Relaxed structures from a DFT study of interstitial H near the interface of orthorhombic Hf0.5Zr0.5O2(100) on amorphous SiO2

They can include metastable forms and reference structures, such as a clean host or a free molecule. Learned potentials proposed many of the starting structures, and made any amorphous part.

A periodic cell (HHf25O174Si37Zr25, net moment 1 μB), relaxed in r2SCAN:
262
Lattice="11.3069 0 0 0.0483 11.343 0 0 0 25.8547" pbc="T T T"
O 9.67 8.006 0.006
O 11.174 10.281 0.032
O 6.721 1.069 0.162
O 2.86 6.016 0.17
O 4.93 7.656 0.226
O 7.248 8.848 0.247
O 9.294 1.888 0.279
O 0.324 6.791 0.309
O 4.861 4.12 0.407
O 2.432 10.927 0.368
Zr 2.406 1.859 0.939
Zr 9.091 4.138 0.929
Hf 1.075 4.981 0.922
Hf 3.538 9.304 1.059
Zr 11.286 8.616 1.19
Zr 4.635 5.847 1.298
Zr 6.825 10.695 1.275
Hf 10.454 0.617 1.433
Hf 5.903 2.784 1.361
Hf 8.22 7.412 1.398
O 8.789 10.747 1.738
O 4.239 1.597 1.765
O 10.9 3.692 1.799
O 6.589 6.2 1.85
O 1.85 8.442 1.878
O 7.687 3.33 2.428
O 2.023 3.431 2.403
O 5.307 10.094 2.407
O 0.927 1.101 2.464
O 8.894 5.623 2.563
O 9.904 7.939 2.56
O 6.47 1.034 2.75
O 3.221 5.595 2.685
O 4.15 7.929 2.658
O 11.028 10.246 2.687
O 0.698 6.121 2.925
O 5.292 4.023 3.008
O 7.472 8.688 2.961
O 2.991 10.718 3.015
O 9.771 1.627 3.103
Zr 4.57 0.512 3.589
Zr 0.249 2.881 3.581
Zr 7.063 5.133 3.645
Zr 2.417 7.332 3.629
Zr 9.263 9.705 3.73
Hf 7.947 1.821 4.019
Hf 3.435 4.083 4.027
Hf 10.304 6.313 4.009
Hf 5.633 8.604 3.97
Hf 1.246 10.884 3.991
O 3.458 1.981 4.457
O 10.306 4.243 4.488
O 5.818 6.543 4.46
O 1.232 8.805 4.494
O 8.07 11.113 4.522
O 0.471 1.31 5.04
O 5.042 10.365 5.043
O 7.301 3.574 5.074
O 2.763 5.819 5.142
O 9.566 8.104 5.059
O 1.636 3.598 5.169
O 8.472 5.843 5.202
O 3.937 8.093 5.259
O 10.706 10.397 5.277
O 6.137 1.314 5.364
O 4.687 4.243 5.716
O 0.185 6.522 5.707
O 6.95 8.816 5.675
O 2.456 11.099 5.724
O 9.143 2.012 5.764
Zr 2.144 1.855 6.244
Zr 9.142 4.102 6.3
Zr 4.578 6.354 6.296
Zr 0.063 8.639 6.288
Zr 6.858 10.878 6.3
H 4.512 1.083 6.356
Hf 10.324 0.629 6.646
Hf 8.119 7.418 6.6
Hf 3.627 9.678 6.631
Hf 5.962 2.96 6.669
Hf 1.371 5.152 6.674
O 4.152 1.641 7.068
O 10.988 3.955 7.145
O 6.442 6.189 7.099
O 1.927 8.55 7.124
O 8.674 10.818 7.172
O 0.804 1.112 7.629
O 9.887 7.951 7.646
O 7.675 3.448 7.745
O 3.157 5.654 7.72
O 5.401 10.25 7.678
O 8.807 5.692 7.834
O 11.027 10.212 7.848
O 2.062 3.348 7.874
O 4.292 7.98 7.858
O 6.503 1.199 7.982
O 0.757 6.283 8.336
O 7.503 8.547 8.32
O 9.748 1.744 8.424
O 5.228 3.906 8.4
O 3.064 10.805 8.392
Zr 6.972 5.212 8.941
Zr 2.514 7.442 8.897
Zr 9.204 9.728 8.915
Zr 0.191 2.884 8.964
Zr 4.776 0.604 9.054
Hf 10.219 6.417 9.196
Hf 1.216 10.834 9.171
Hf 5.707 8.688 9.308
Hf 7.936 1.916 9.378
Hf 3.425 4.055 9.358
O 5.691 6.597 9.681
O 1.208 8.78 9.653
O 10.301 4.351 9.813
O 3.511 1.958 9.908
O 8.213 11.252 9.929
O 0.586 1.211 10.166
O 9.617 8.152 10.244
O 2.724 5.839 10.276
O 5.144 10.436 10.313
O 7.275 3.694 10.442
O 8.408 5.99 10.408
O 10.697 10.384 10.387
O 3.9 8.204 10.547
O 1.628 3.559 10.618
O 6.17 1.438 10.668
O 7.041 8.944 10.938
O 11.332 6.559 11.022
O 9.173 2.193 11.147
O 4.654 4.289 11.055
O 2.281 10.846 11.122
Zr 2.193 1.576 11.525
Zr 9.04 4.274 11.512
Zr 4.462 6.405 11.463
Zr 0.158 8.672 11.463
Hf 10.088 0.446 11.703
Zr 6.785 10.951 11.72
Hf 1.248 5.278 11.867
Hf 8.264 7.564 11.851
Hf 5.921 3.055 12.144
O 6.398 6.394 12.166
O 1.859 8.242 12.296
Hf 3.386 9.527 12.309
O 10.889 4 12.518
O 8.523 11.123 12.579
O 0.313 1.5 12.68
O 3.021 5.826 12.858
O 9.91 8.213 12.898
O 3.519 1.022 12.957
O 8.796 5.84 13.015
O 11.027 10.348 12.974
O 5.194 10.403 13.122
O 6.132 1.283 13.182
O 4.631 7.776 13.185
O 1.92 3.321 13.28
O 7.463 3.837 13.263
Si 0.311 2.91 13.446
O 7.302 8.332 13.524
O 4.562 3.458 13.612
Si 6.123 7.275 13.574
Si 4.822 0.524 13.802
O 0.806 5.88 13.79
Si 10.362 9.303 14.037
Si 7.828 5.187 14.167
O 2.716 9.894 14.169
Si 2.284 6.15 14.343
Si 3.182 3.544 14.405
O 6.51 6.071 14.634
O 0.324 8.73 14.842
O 11.066 2.739 14.906
O 9.223 9.624 15.141
O 2.896 4.915 15.204
O 2.56 7.472 15.203
Si 1.898 8.957 15.182
O 4.763 0.685 15.429
O 2.862 2.37 15.481
O 8.707 5.001 15.507
O 0.374 0.311 15.977
Si 11.079 1.785 16.21
Si 4.099 1.845 16.379
O 9.537 7.37 16.463
O 9.521 1.591 16.599
O 5.051 3.169 16.551
Si 9.234 8.96 16.637
Si 9.424 5.783 16.743
O 1.816 9.578 16.699
O 10.817 5.019 17.072
Si 0.571 10.511 17.146
O 0.557 2.632 17.343
O 7.498 3.086 17.319
O 7.808 9.159 17.437
O 10.475 9.7 17.399
Si 6.04 3.59 17.761
O 3.666 1.409 17.885
Si 8.699 2.176 17.856
Si 11.088 3.813 18.137
O 8.643 5.585 18.129
O 6.1 5.165 18.165
O 0.881 11.339 18.506
O 8.073 0.94 18.673
O 9.732 3.098 18.712
Si 7.087 8.924 18.901
Si 7.342 5.818 19.02
O 5.568 2.747 19.057
O 5.471 9.068 19.181
Si 4.252 1.855 19.349
O 7.317 7.391 19.313
O 0.665 4.327 19.359
O 1.274 6.908 19.689
O 7.797 9.965 19.916
Si 8.447 0.073 19.979
Si 0.318 10.956 19.972
O 4.703 0.536 20.141
O 0.546 9.377 20.078
O 10.072 11.265 20.087
O 3.293 2.671 20.39
O 7.48 5.068 20.439
Si 1.161 5.445 20.378
O 3.085 8.741 20.4
Si 1.551 8.244 20.57
Si 4.692 8.798 20.603
O 2.631 5.114 20.929
O 0.996 0.443 21.133
O 5.081 4.378 21.197
O 7.977 0.899 21.261
O 5.184 7.443 21.348
Si 3.571 3.919 21.424
Si 4.686 0.162 21.721
Si 6.581 4.623 21.703
O 0.178 5.536 21.668
O 5.07 9.936 21.7
O 1.09 7.948 22.102
O 7.208 3.261 22.279
O 3.261 0.415 22.379
Si 7.231 1.665 22.433
Si 1.689 0.657 22.558
O 5.741 1.056 22.556
O 6.493 5.774 22.844
Si 0.453 6.636 22.832
Si 5.455 7.022 22.893
O 3.382 3.679 23.022
O 1.394 2.142 23.136
O 4.079 6.676 23.656
O 10.396 6.804 23.677
O 6.157 8.225 23.746
O 1.213 10.932 23.67
O 8.084 1.395 23.788
O 1.603 6.207 23.868
Si 2.505 2.86 24.116
Si 2.817 6.947 24.668
O 3.301 1.744 24.955
O 2.647 8.479 25.158
Si 7.915 1.905 25.285
Si 10.174 6.464 25.262
Si 5.864 8.684 25.25
Si 1.126 11.11 25.258
O 1.856 3.599 25.461
O 10.665 4.812 25.503
O 7.42 3.41 25.636
O 5.192 10.11 25.633
O 0.58 1.237 25.781
O 8.621 5.919 25.8

A periodic cell (HHf25O174Si37Zr25, net moment 1 μB), relaxed in r2SCAN:
262
Lattice="11.3069 0 0 0.0483 11.343 0 0 0 25.8547" pbc="T T T"
O 2.899 5.979 0.091
O 9.703 7.961 0.057
O 11.236 10.207 0.109
O 6.718 1.035 0.181
O 9.305 1.881 0.25
O 4.982 7.59 0.161
O 7.295 8.811 0.221
O 0.405 6.8 0.262
O 4.849 4.074 0.359
O 2.498 10.879 0.421
Zr 9.122 4.126 0.904
Hf 3.584 9.167 0.899
Zr 2.411 1.829 0.981
Hf 1.116 4.997 0.954
Zr 4.623 5.779 1.28
Zr 11.26 8.529 1.274
Zr 6.783 10.627 1.297
Hf 10.421 0.604 1.401
Hf 5.916 2.783 1.352
Hf 8.185 7.334 1.426
O 8.759 10.789 1.722
O 4.24 1.624 1.828
O 10.957 3.681 1.796
O 6.581 6.141 1.769
O 1.886 8.553 1.872
O 0.891 1.062 2.445
O 7.669 3.341 2.427
O 5.158 10.176 2.4
O 2.025 3.378 2.484
O 9.003 5.532 2.486
O 3.076 5.599 2.585
O 4.171 7.897 2.603
O 9.802 7.955 2.611
O 6.52 1.042 2.741
O 10.931 10.23 2.696
O 5.223 4.107 2.947
O 0.638 6.283 2.889
O 7.359 8.879 2.865
O 9.783 1.638 3.101
O 2.959 10.915 3.449
Zr 0.229 2.878 3.608
Zr 7.086 5.202 3.612
Zr 2.4 7.377 3.594
Zr 4.683 0.626 3.663
Zr 9.156 9.726 3.723
Hf 7.953 1.886 4.017
Hf 3.413 4.122 4.002
Hf 10.234 6.353 4.013
Hf 5.589 8.644 3.96
Hf 1.036 10.924 3.963
O 3.527 2.059 4.541
O 10.342 4.271 4.51
O 5.772 6.602 4.47
O 1.187 8.824 4.485
O 8.075 11.173 4.556
H 2.932 10.994 4.868
O 0.517 1.317 5.056
O 7.296 3.603 5.09
O 2.745 5.861 5.09
O 9.54 8.147 5.08
O 5.054 10.397 5.096
O 1.662 3.613 5.244
O 6.159 1.349 5.324
O 8.497 5.854 5.255
O 3.9 8.146 5.253
O 10.68 10.43 5.294
O 6.971 8.864 5.646
O 4.674 4.299 5.718
O 0.167 6.562 5.71
O 9.18 2.051 5.761
O 2.477 11.083 5.81
Zr 2.31 1.923 6.327
Zr 9.105 4.116 6.309
Zr 4.581 6.371 6.252
Zr 0.072 8.657 6.276
Zr 6.857 10.944 6.303
Hf 10.363 0.678 6.645
Hf 8.115 7.465 6.596
Hf 5.863 2.937 6.665
Hf 1.35 5.194 6.651
Hf 3.717 9.65 6.713
O 6.429 6.258 7.109
O 1.933 8.583 7.145
O 4.137 1.777 7.219
O 10.959 4.006 7.178
O 8.681 10.872 7.195
O 0.849 1.157 7.612
O 7.63 3.468 7.745
O 3.133 5.701 7.689
O 9.892 7.989 7.655
O 5.449 10.255 7.722
O 11.043 10.252 7.841
O 2.003 3.433 7.945
O 8.78 5.728 7.863
O 4.298 8.001 7.887
O 6.533 1.201 7.981
O 7.519 8.583 8.341
O 9.774 1.787 8.441
O 5.239 4 8.429
O 0.746 6.3 8.355
O 3.085 10.827 8.408
Zr 6.948 5.265 8.925
Zr 2.501 7.454 8.898
Zr 9.224 9.771 8.902
Zr 4.76 0.681 8.994
Zr 0.182 2.932 8.973
Hf 10.205 6.467 9.196
Hf 1.224 10.86 9.159
Hf 5.721 8.741 9.339
Hf 7.934 1.971 9.368
Hf 3.432 4.082 9.363
O 5.702 6.648 9.707
O 1.209 8.8 9.66
O 10.307 4.396 9.836
O 3.533 2.01 10.007
O 8.284 11.314 9.987
O 0.637 1.251 10.122
O 2.731 5.859 10.276
O 9.61 8.197 10.257
O 5.148 10.502 10.306
O 7.3 3.745 10.432
O 8.415 6.021 10.424
O 10.719 10.422 10.377
O 6.191 1.498 10.645
O 1.599 3.585 10.641
O 3.898 8.242 10.565
O 11.319 6.588 11.034
O 7.035 8.99 10.967
O 4.662 4.335 11.067
O 2.251 10.869 11.139
O 9.167 2.246 11.159
Zr 2.181 1.588 11.534
Zr 9.044 4.321 11.515
Zr 4.46 6.444 11.477
Zr 0.154 8.711 11.467
Hf 10.002 0.452 11.685
Zr 6.754 11.006 11.711
Hf 1.233 5.306 11.876
Hf 8.256 7.599 11.865
Hf 5.907 3.086 12.13
O 6.396 6.419 12.178
O 1.851 8.27 12.306
Hf 3.374 9.558 12.322
O 10.869 4.03 12.536
O 0.273 1.518 12.625
O 8.481 11.152 12.622
O 3.01 5.842 12.86
O 9.911 8.224 12.906
O 3.481 0.999 12.977
O 8.79 5.85 13.02
O 10.994 10.374 12.964
O 5.194 10.414 13.124
O 6.09 1.306 13.16
O 7.453 3.85 13.249
O 4.628 7.786 13.209
O 1.896 3.307 13.286
Si 0.281 2.906 13.431
O 4.532 3.449 13.595
Si 6.12 7.285 13.595
O 7.307 8.333 13.554
Si 4.802 0.529 13.807
O 0.799 5.891 13.801
Si 10.359 9.322 14.04
Si 7.821 5.191 14.169
O 2.725 9.899 14.191
Si 3.162 3.535 14.406
Si 2.28 6.155 14.351
O 6.503 6.067 14.643
O 0.329 8.756 14.836
O 11.036 2.702 14.886
O 9.224 9.633 15.149
O 2.887 4.911 15.201
O 2.554 7.473 15.216
Si 1.899 8.962 15.199
O 4.757 0.684 15.432
O 2.852 2.365 15.487
O 8.709 4.988 15.498
O 0.369 0.293 15.984
Si 11.066 1.766 16.203
Si 4.087 1.839 16.386
O 9.547 7.361 16.446
O 5.047 3.155 16.549
O 9.513 1.571 16.604
Si 9.24 8.95 16.635
Si 9.43 5.774 16.731
O 1.814 9.572 16.719
O 10.823 5.012 17.061
Si 0.568 10.505 17.166
O 0.554 2.624 17.318
O 7.491 3.058 17.336
O 7.809 9.138 17.424
O 10.474 9.687 17.408
Si 6.032 3.572 17.763
O 3.652 1.403 17.89
Si 8.702 2.159 17.869
Si 11.095 3.802 18.122
O 6.093 5.152 18.141
O 8.641 5.571 18.109
O 0.822 0.003 18.522
O 8.094 0.921 18.696
O 9.741 3.092 18.706
Si 7.095 8.899 18.888
Si 7.339 5.796 18.999
O 5.549 2.739 19.062
O 5.48 9.056 19.156
O 0.688 4.306 19.337
O 7.32 7.365 19.302
Si 4.239 1.838 19.359
O 1.322 6.876 19.67
O 7.811 9.929 19.907
Si 8.461 0.035 19.991
O 0.574 9.342 20.028
Si 0.33 10.922 19.989
O 4.692 0.512 20.138
O 10.083 11.22 20.116
O 3.284 2.64 20.412
O 7.469 5.014 20.398
Si 1.169 5.42 20.368
O 3.108 8.721 20.397
Si 1.575 8.217 20.549
Si 4.715 8.779 20.583
O 2.617 5.072 20.964
O 1 0.368 21.183
O 5.075 4.337 21.227
O 7.98 0.839 21.28
O 5.227 7.417 21.301
Si 3.563 3.881 21.457
O 0.146 5.54 21.624
Si 4.691 0.132 21.718
Si 6.593 4.576 21.681
O 5.099 9.911 21.683
O 1.093 7.936 22.076
O 7.234 3.22 22.251
O 3.273 0.362 22.397
Si 7.235 1.627 22.437
O 5.736 1.041 22.547
Si 1.704 0.591 22.606
O 6.545 5.744 22.803
Si 0.45 6.622 22.801
Si 5.503 6.984 22.841
O 3.372 3.634 23.053
O 1.403 2.077 23.18
O 4.118 6.62 23.576
O 10.418 6.806 23.676
O 6.207 8.183 23.694
O 1.264 10.857 23.727
O 8.071 1.36 23.797
O 1.627 6.147 23.787
Si 2.506 2.815 24.158
Si 2.849 6.872 24.574
O 3.311 1.706 24.999
O 2.702 8.415 25.053
Si 5.94 8.624 25.205
Si 7.898 1.873 25.294
Si 10.202 6.457 25.262
Si 1.174 11.039 25.317
O 1.865 3.561 25.51
O 10.709 4.822 25.52
O 7.409 3.381 25.639
O 5.238 10.043 25.589
O 0.608 1.173 25.788
O 8.636 5.898 25.755

A periodic cell (HHf25O174Si37Zr25, charge -1), relaxed in r2SCAN:
262
Lattice="11.3069 0 0 0.0483 11.343 0 0 0 25.8547" pbc="T T T"
O 9.701 8.036 0.001
O 11.181 10.318 0.019
O 6.74 1.091 0.153
O 2.882 6.014 0.224
O 4.954 7.662 0.244
O 9.314 1.881 0.261
O 0.35 6.816 0.34
O 7.276 8.867 0.252
O 2.445 10.939 0.341
O 4.934 4.195 0.392
Zr 2.47 1.859 0.945
Zr 9.13 4.149 0.946
Hf 1.085 4.973 0.94
Hf 3.574 9.357 1.099
Zr 11.317 8.662 1.188
Zr 6.886 10.721 1.281
Hf 10.495 0.669 1.434
Hf 5.945 2.842 1.356
Zr 4.669 5.879 1.354
Hf 8.26 7.433 1.413
O 4.319 1.661 1.743
O 10.931 3.562 1.727
O 8.859 10.752 1.742
O 6.625 6.246 1.877
O 1.861 8.482 1.941
O 0.97 1.163 2.446
O 7.725 3.361 2.432
O 2.106 3.458 2.392
O 5.37 10.143 2.398
O 9.932 7.969 2.549
O 8.95 5.651 2.567
O 6.546 1.061 2.742
O 4.174 8.024 2.67
O 11.132 10.279 2.695
O 3.274 5.708 2.781
O 0.677 5.82 2.863
O 3.063 10.912 2.892
O 5.299 4.074 2.993
O 7.517 8.725 2.967
O 9.807 1.619 3.124
Zr 4.657 0.575 3.599
Zr 0.278 2.928 3.584
Zr 7.119 5.151 3.657
Zr 2.405 7.399 3.696
Zr 9.351 9.72 3.727
Hf 5.679 8.601 3.948
Hf 7.994 1.835 4.042
Hf 3.425 4.128 4.033
Hf 10.415 6.347 4.025
Hf 1.349 11.012 3.95
O 3.514 2.039 4.44
O 0.541 7.907 4.374
O 10.269 4.188 4.474
O 5.849 6.534 4.466
H 2.25 9.327 4.457
O 8.153 11.108 4.539
O 0.509 1.341 5.017
O 5.036 10.351 4.984
O 7.303 3.575 5.078
O 9.423 8.176 5.125
O 1.675 3.59 5.22
O 2.656 5.859 5.209
O 8.464 5.859 5.196
O 6.193 1.299 5.331
O 4.006 8.03 5.277
O 10.903 10.334 5.255
O 4.671 4.266 5.725
O 6.886 8.819 5.716
O 2.519 11.215 5.721
O 9.169 2.015 5.795
O 11.135 6.238 5.983
Zr 2.314 1.862 6.289
Zr 9.152 4.134 6.278
Zr 4.571 6.335 6.304
Zr 11.303 8.514 6.274
Zr 6.849 10.879 6.286
Hf 3.597 9.679 6.513
Hf 10.394 0.618 6.59
Hf 8.093 7.436 6.585
Hf 5.885 2.89 6.661
Hf 1.328 5.109 6.711
O 1.895 8.495 7.019
O 6.42 6.224 7.123
O 8.695 10.818 7.142
O 4.146 1.778 7.188
O 10.955 3.845 7.188
O 0.834 1.127 7.605
O 5.359 10.253 7.616
O 7.648 3.437 7.735
O 9.862 7.964 7.683
O 3.16 5.646 7.75
O 11.028 10.219 7.835
O 8.773 5.697 7.855
O 4.25 8.004 7.866
O 6.532 1.157 7.976
O 1.989 3.398 7.964
O 7.494 8.599 8.333
O 3.039 10.788 8.348
O 5.253 3.954 8.434
O 0.762 6.262 8.406
O 9.77 1.688 8.46
Zr 4.725 0.638 8.928
Zr 6.945 5.223 8.922
Zr 2.506 7.439 8.881
Zr 9.215 9.765 8.885
Zr 0.156 2.866 8.975
Hf 1.207 10.839 9.131
Hf 10.196 6.437 9.193
Hf 7.931 1.937 9.347
Hf 5.682 8.724 9.269
Hf 3.428 4.064 9.352
O 1.2 8.778 9.63
O 5.688 6.625 9.688
O 10.296 4.364 9.827
O 3.521 1.97 9.981
O 8.252 11.279 9.969
O 0.633 1.21 10.138
O 9.596 8.177 10.248
O 5.158 10.479 10.239
O 2.727 5.849 10.285
O 7.304 3.717 10.437
O 8.408 5.996 10.417
O 10.706 10.397 10.376
O 6.184 1.477 10.636
O 1.604 3.561 10.65
O 3.888 8.225 10.561
O 11.295 6.561 11.042
O 6.997 8.955 10.96
O 4.66 4.309 11.063
O 2.272 10.844 11.13
O 9.171 2.219 11.157
Zr 0.136 8.683 11.445
Zr 2.192 1.567 11.518
Zr 9.049 4.298 11.509
Zr 4.464 6.425 11.459
Hf 10.012 0.433 11.683
Zr 6.751 10.978 11.668
Hf 8.236 7.586 11.842
Hf 1.238 5.288 11.862
Hf 5.918 3.06 12.111
O 6.396 6.391 12.173
O 1.83 8.241 12.296
Hf 3.361 9.521 12.304
O 10.873 4.009 12.534
O 0.28 1.498 12.64
O 8.48 11.115 12.593
O 3.014 5.825 12.855
O 9.895 8.213 12.894
O 3.485 1.017 12.98
O 8.79 5.834 13.012
O 10.998 10.355 12.963
O 6.105 1.283 13.149
O 5.17 10.404 13.09
O 4.626 7.762 13.203
O 1.909 3.298 13.282
O 7.463 3.825 13.251
Si 0.297 2.894 13.428
O 4.554 3.441 13.598
Si 6.117 7.258 13.586
O 7.302 8.307 13.555
Si 4.808 0.52 13.785
O 0.802 5.868 13.797
Si 10.348 9.305 14.027
Si 7.823 5.174 14.158
O 2.71 9.88 14.177
Si 2.282 6.136 14.34
Si 3.177 3.527 14.393
O 6.499 6.042 14.637
O 0.311 8.736 14.838
O 11.076 2.716 14.898
O 9.218 9.627 15.143
O 2.898 4.9 15.196
O 2.544 7.456 15.21
Si 1.886 8.942 15.182
O 4.775 0.68 15.416
O 2.87 2.364 15.488
O 8.707 4.992 15.499
O 0.387 0.302 15.987
Si 11.095 1.779 16.211
Si 4.114 1.838 16.37
O 5.069 3.16 16.547
O 9.535 7.364 16.458
O 9.538 1.583 16.603
Si 9.232 8.955 16.632
Si 9.426 5.775 16.732
O 1.807 9.555 16.704
O 10.82 5.013 17.061
Si 0.571 10.497 17.151
O 0.566 2.634 17.344
O 7.516 3.08 17.315
O 7.806 9.154 17.435
O 10.471 9.691 17.403
Si 6.056 3.581 17.757
O 3.688 1.399 17.879
Si 8.713 2.169 17.857
Si 11.095 3.816 18.136
O 8.652 5.576 18.123
O 6.114 5.155 18.169
O 0.885 11.323 18.511
O 8.087 0.933 18.672
O 9.743 3.095 18.714
Si 7.095 8.917 18.903
Si 7.357 5.811 19.022
O 5.592 2.731 19.051
O 5.48 9.052 19.191
Si 4.274 1.842 19.344
O 7.333 7.384 19.31
O 0.661 4.345 19.36
O 1.29 6.915 19.71
O 7.806 9.96 19.914
Si 8.455 0.068 19.981
Si 0.329 10.959 19.985
O 4.725 0.522 20.132
O 0.567 9.383 20.117
O 10.079 11.255 20.091
O 3.321 2.662 20.385
O 7.502 5.074 20.444
Si 1.176 5.447 20.392
O 3.105 8.746 20.414
Si 1.574 8.245 20.598
Si 4.712 8.791 20.622
O 2.652 5.099 20.914
O 0.998 0.478 21.125
O 5.103 4.384 21.171
O 7.978 0.896 21.257
Si 3.598 3.913 21.42
O 5.194 7.439 21.374
Si 4.702 0.158 21.717
Si 6.593 4.63 21.704
O 0.215 5.533 21.695
O 5.106 9.936 21.703
O 1.131 7.939 22.128
O 7.221 3.264 22.267
O 3.267 0.39 22.353
Si 7.24 1.668 22.433
O 5.745 1.069 22.546
Si 1.704 0.673 22.553
O 6.498 5.77 22.851
Si 0.492 6.63 22.867
Si 5.464 7.022 22.926
O 3.429 3.676 23.015
O 1.44 2.161 23.125
O 4.092 6.68 23.689
O 10.431 6.813 23.693
O 1.212 10.951 23.655
O 8.097 1.402 23.778
O 6.175 8.225 23.765
O 1.637 6.202 23.906
Si 2.556 2.859 24.124
Si 2.841 6.949 24.727
O 3.355 1.729 24.937
O 2.656 8.479 25.206
Si 1.136 11.139 25.247
Si 7.937 1.918 25.28
Si 10.207 6.49 25.287
Si 5.884 8.694 25.274
O 1.921 3.589 25.464
O 10.695 4.835 25.515
O 7.469 3.432 25.624
O 5.206 10.12 25.638
O 0.616 1.269 25.767
O 8.657 5.94 25.813
